Relaxed structures from a DFT study of SiH2 adsorbed on Si-terminated hexagonal MoSi2(10-11)

They can include metastable forms and reference structures, such as a clean host or a free molecule. Learned potentials proposed many of the starting structures, and made any amorphous part.

A slab (H2Mo18Si43), relaxed in rev-vdW-DF2 with the first 27 atoms held:
63
Lattice="10.3614 0 0 -1.1248 10.3002 0 0 0 22.5" pbc="T T F"
Si 4.466 0.665 6
Si 9.451 2.389 6.018
Si 7.545 4.098 6
Si 2.169 5.822 6.018
Si 0.262 7.532 6
Si 5.248 9.255 6.018
Si 1.502 1.751 6.596
Si 4.58 5.184 6.596
Si 7.659 8.617 6.596
Si 7.383 1.099 7.139
Mo 5.476 2.832 7.148
Si 0.1 4.532 7.139
Mo 8.555 6.265 7.148
Si 3.179 7.965 7.139
Mo 1.273 9.699 7.148
Mo 9.818 0.487 7.717
Mo 2.536 3.92 7.717
Mo 5.614 7.354 7.717
Si 3.408 1.566 8.296
Mo 8.417 3.292 8.287
Si 6.487 4.999 8.296
Mo 1.134 6.726 8.287
Si -0.796 8.433 8.296
Mo 4.213 10.159 8.287
Si 0.491 2.657 8.839
Si 3.57 6.09 8.839
Si 6.649 9.524 8.839
Si 1.389 0.371 9.373
Si 6.367 2.103 9.418
Si 4.472 3.805 9.374
Si 9.447 5.526 9.423
Si 7.542 7.256 9.355
Si 2.156 8.967 9.428
Si 8.765 1.478 10.082
Si 1.488 4.913 10.064
Si 4.562 8.342 10.085
Mo 2.339 2.561 10.484
Mo 5.452 5.987 10.508
Mo 8.5 9.425 10.472
Si 4.26 0.825 10.573
Si 7.343 4.274 10.618
Si 0.064 7.703 10.601
Mo 9.774 3.623 11.146
Mo 6.691 0.196 11.171
Mo 2.499 7.052 11.162
Mo 5.239 3.021 11.604
Mo 8.357 6.515 11.641
Mo 1.048 9.925 11.611
Si 0.309 1.285 11.848
Si 3.356 4.695 11.851
Si 6.469 8.161 11.852
Si 7.66 2.382 12.222
Si 0.406 5.795 12.214
Si 3.439 9.293 12.24
Si 8.758 0.039 12.824
Si 3.2 1.736 12.825
Si 4.502 6.949 12.8
Si 9.363 8.662 12.835
Si 1.452 3.462 12.855
Si 5.909 5.02 12.954
Si 7.863 5.87 14.04
H 8.513 4.706 14.733
H 7.468 6.837 15.114

A slab (H2Mo18Si43), relaxed in rev-vdW-DF2 with the first 27 atoms held:
63
Lattice="10.3614 0 0 -1.1248 10.3002 0 0 0 22.5" pbc="T T F"
Si 4.466 0.665 6
Si 9.451 2.389 6.018
Si 7.545 4.098 6
Si 2.169 5.822 6.018
Si 0.262 7.532 6
Si 5.248 9.255 6.018
Si 1.502 1.751 6.596
Si 4.58 5.184 6.596
Si 7.659 8.617 6.596
Si 7.383 1.099 7.139
Mo 5.476 2.832 7.148
Si 0.1 4.532 7.139
Mo 8.555 6.265 7.148
Si 3.179 7.965 7.139
Mo 1.273 9.699 7.148
Mo 9.818 0.487 7.717
Mo 2.536 3.92 7.717
Mo 5.614 7.354 7.717
Si 3.408 1.566 8.296
Mo 8.417 3.292 8.287
Si 6.487 4.999 8.296
Mo 1.134 6.726 8.287
Si -0.796 8.433 8.296
Mo 4.213 10.159 8.287
Si 0.491 2.657 8.839
Si 3.57 6.09 8.839
Si 6.649 9.524 8.839
Si 1.39 0.372 9.355
Si 6.379 2.092 9.429
Si 4.466 3.814 9.362
Si 9.447 5.525 9.428
Si 7.546 7.234 9.375
Si 2.158 8.948 9.404
Si 8.777 1.48 10.062
Si 1.505 4.907 10.081
Si 4.576 8.348 10.097
Si 4.228 0.785 10.541
Mo 2.389 2.545 10.495
Mo 5.424 5.982 10.492
Mo 8.463 9.428 10.5
Si 7.379 4.272 10.595
Si 0.05 7.685 10.563
Mo 6.662 0.241 11.219
Mo 9.84 3.61 11.184
Mo 2.496 7.058 11.164
Mo 8.339 6.486 11.608
Mo 1.01 9.867 11.562
Mo 5.336 3.061 11.686
Si 0.264 1.221 11.843
Si 3.405 4.718 11.862
Si 6.469 8.165 11.882
Si 7.831 2.413 12.231
Si 0.378 5.869 12.233
Si 3.403 9.215 12.257
Si 1.542 3.499 12.837
Si 6.315 5.259 12.83
Si 9.376 8.591 12.82
Si 8.718 0.031 12.909
Si 2.855 1.52 12.912
Si 4.574 6.929 12.854
Si 5.262 1.183 13.343
H 5.405 3.029 13.48
H 5.701 1.076 14.77

A slab (H2Mo18Si43), relaxed in rev-vdW-DF2 with the first 27 atoms held:
63
Lattice="10.3614 0 0 -1.1248 10.3002 0 0 0 22.5" pbc="T T F"
Si 4.466 0.665 6
Si 9.451 2.389 6.018
Si 7.545 4.098 6
Si 2.169 5.822 6.018
Si 0.262 7.532 6
Si 5.248 9.255 6.018
Si 1.502 1.751 6.596
Si 4.58 5.184 6.596
Si 7.659 8.617 6.596
Si 7.383 1.099 7.139
Mo 5.476 2.832 7.148
Si 0.1 4.532 7.139
Mo 8.555 6.265 7.148
Si 3.179 7.965 7.139
Mo 1.273 9.699 7.148
Mo 9.818 0.487 7.717
Mo 2.536 3.92 7.717
Mo 5.614 7.354 7.717
Si 3.408 1.566 8.296
Mo 8.417 3.292 8.287
Si 6.487 4.999 8.296
Mo 1.134 6.726 8.287
Si -0.796 8.433 8.296
Mo 4.213 10.159 8.287
Si 0.491 2.657 8.839
Si 3.57 6.09 8.839
Si 6.649 9.524 8.839
Si 1.39 0.363 9.378
Si 6.369 2.109 9.427
Si 4.468 3.808 9.373
Si 9.436 5.539 9.432
Si 7.551 7.242 9.365
Si 2.146 8.967 9.431
Si 8.775 1.482 10.081
Si 1.47 4.923 10.114
Si 4.554 8.355 10.085
Mo 2.342 2.548 10.464
Mo 5.404 5.994 10.494
Mo 8.51 9.423 10.461
Si 4.281 0.84 10.582
Si 7.35 4.283 10.592
Si 0.081 7.656 10.636
Mo 6.719 0.206 11.167
Mo 9.79 3.614 11.178
Mo 2.533 7.058 11.186
Mo 5.265 3.048 11.612
Mo 8.317 6.502 11.604
Mo 1.066 9.908 11.626
Si 0.339 1.273 11.83
Si 3.381 4.67 11.798
Si 6.481 8.167 11.802
Si 7.672 2.42 12.232
Si 3.489 9.324 12.242
Si 0.274 5.771 12.396
Si 8.767 0.029 12.811
Si 3.226 1.728 12.818
Si 1.509 3.438 12.822
Si 6.296 5.184 12.842
Si 9.345 8.615 12.809
Si 4.554 6.948 12.866
Si 1.968 6.715 13.74
H 2.536 5.656 14.632
H 1.607 7.905 14.577

A slab (H2Mo18Si43), relaxed in rev-vdW-DF2 with the first 27 atoms held:
63
Lattice="10.3614 0 0 -1.1248 10.3002 0 0 0 22.5" pbc="T T F"
Si 4.466 0.665 6
Si 9.451 2.389 6.018
Si 7.545 4.098 6
Si 2.169 5.822 6.018
Si 0.262 7.532 6
Si 5.248 9.255 6.018
Si 1.502 1.751 6.596
Si 4.58 5.184 6.596
Si 7.659 8.617 6.596
Si 7.383 1.099 7.139
Mo 5.476 2.832 7.148
Si 0.1 4.532 7.139
Mo 8.555 6.265 7.148
Si 3.179 7.965 7.139
Mo 1.273 9.699 7.148
Mo 9.818 0.487 7.717
Mo 2.536 3.92 7.717
Mo 5.614 7.354 7.717
Si 3.408 1.566 8.296
Mo 8.417 3.292 8.287
Si 6.487 4.999 8.296
Mo 1.134 6.726 8.287
Si -0.796 8.433 8.296
Mo 4.213 10.159 8.287
Si 0.491 2.657 8.839
Si 3.57 6.09 8.839
Si 6.649 9.524 8.839
Si 1.388 0.374 9.379
Si 6.368 2.108 9.426
Si 4.465 3.803 9.381
Si 9.444 5.551 9.422
Si 7.544 7.242 9.374
Si 2.153 8.959 9.424
Si 8.77 1.477 10.082
Si 1.478 4.914 10.073
Si 4.566 8.341 10.083
Si 4.286 0.822 10.526
Mo 2.339 2.547 10.547
Mo 5.419 5.99 10.478
Mo 8.495 9.426 10.478
Si 7.345 4.278 10.579
Si 0.071 7.702 10.589
Mo 9.746 3.646 11.142
Mo 6.711 0.184 11.176
Mo 2.505 7.053 11.202
Mo 5.266 3.037 11.617
Mo 8.339 6.493 11.608
Mo 1.063 9.9 11.606
Si 0.308 1.276 11.846
Si 3.375 4.687 11.821
Si 6.476 8.144 11.835
Si 7.672 2.418 12.223
Si 3.45 9.307 12.228
Si 0.359 5.842 12.259
Si 8.791 0.028 12.829
Si 3.433 1.579 12.813
Si 1.337 3.567 12.785
Si 6.326 5.165 12.817
Si 4.553 6.853 12.82
Si 9.379 8.602 12.821
Si 2.235 2.47 14.645
H 1.352 1.522 15.388
H 2.956 3.378 15.587

A slab (H2Mo18Si43), relaxed in rev-vdW-DF2 with the first 27 atoms held:
63
Lattice="10.3614 0 0 -1.1248 10.3002 0 0 0 22.5" pbc="T T F"
Si 4.466 0.665 6
Si 9.451 2.389 6.018
Si 7.545 4.098 6
Si 2.169 5.822 6.018
Si 0.262 7.532 6
Si 5.248 9.255 6.018
Si 1.502 1.751 6.596
Si 4.58 5.184 6.596
Si 7.659 8.617 6.596
Si 7.383 1.099 7.139
Mo 5.476 2.832 7.148
Si 0.1 4.532 7.139
Mo 8.555 6.265 7.148
Si 3.179 7.965 7.139
Mo 1.273 9.699 7.148
Mo 9.818 0.487 7.717
Mo 2.536 3.92 7.717
Mo 5.614 7.354 7.717
Si 3.408 1.566 8.296
Mo 8.417 3.292 8.287
Si 6.487 4.999 8.296
Mo 1.134 6.726 8.287
Si -0.796 8.433 8.296
Mo 4.213 10.159 8.287
Si 0.491 2.657 8.839
Si 3.57 6.09 8.839
Si 6.649 9.524 8.839
Si 1.392 0.366 9.363
Si 6.368 2.095 9.413
Si 4.474 3.806 9.364
Si 9.442 5.544 9.435
Si 7.529 7.237 9.354
Si 2.151 8.957 9.42
Si 1.483 4.91 10.043
Si 8.776 1.46 10.074
Si 4.569 8.347 10.08
Mo 2.341 2.562 10.484
Mo 5.439 5.984 10.485
Mo 8.511 9.393 10.527
Si 4.278 0.836 10.56
Si 7.352 4.257 10.563
Si 0.053 7.65 10.669
Mo 6.705 0.207 11.175
Mo 9.781 3.618 11.159
Mo 2.527 7.073 11.153
Mo 5.253 3.041 11.605
Mo 8.281 6.445 11.625
Mo 1.066 9.946 11.591
Si 0.312 1.295 11.826
Si 3.327 4.689 11.818
Si 6.458 8.159 11.851
Si 7.685 2.428 12.218
Si 3.447 9.311 12.221
Si 0.501 5.742 12.355
Si 8.698 0.067 12.823
Si 3.246 1.728 12.814
Si 4.553 6.968 12.805
Si 1.492 3.421 12.875
Si 5.955 5.077 12.86
Si -0.866 8.989 12.981
H 7.478 5.682 13.211
Si 9.478 6.82 13.826
H 9.045 6.43 15.201
